Relaxed crystal structures

GaVO3 (P63/mmc), relaxed in r2SCAN+U:
{"group": "P6_3/mmc", "cell": {"a": 3.212, "c": 11.615}, "sites": [["Ga", "2c", "1/3", "2/3", 0.25], ["V", "2a", 0, 0, 0], ["O", "2b", 0, 0, 0.25], ["O", "4f", "1/3", "2/3", 0.0805]]}

CuVO3 (Imma), relaxed in r2SCAN+U:
{"group": "Imma", "cell": {"a": 5.873, "b": 11.88, "c": 4.656}, "sites": [["Cu", "4a", 0, 0, 0], ["V", "4e", 0, 0.25, 0.0385], ["O", "4c", 0.25, 0.25, 0.25], ["O", "8h", 0, 0.1351, 0.8302]]}
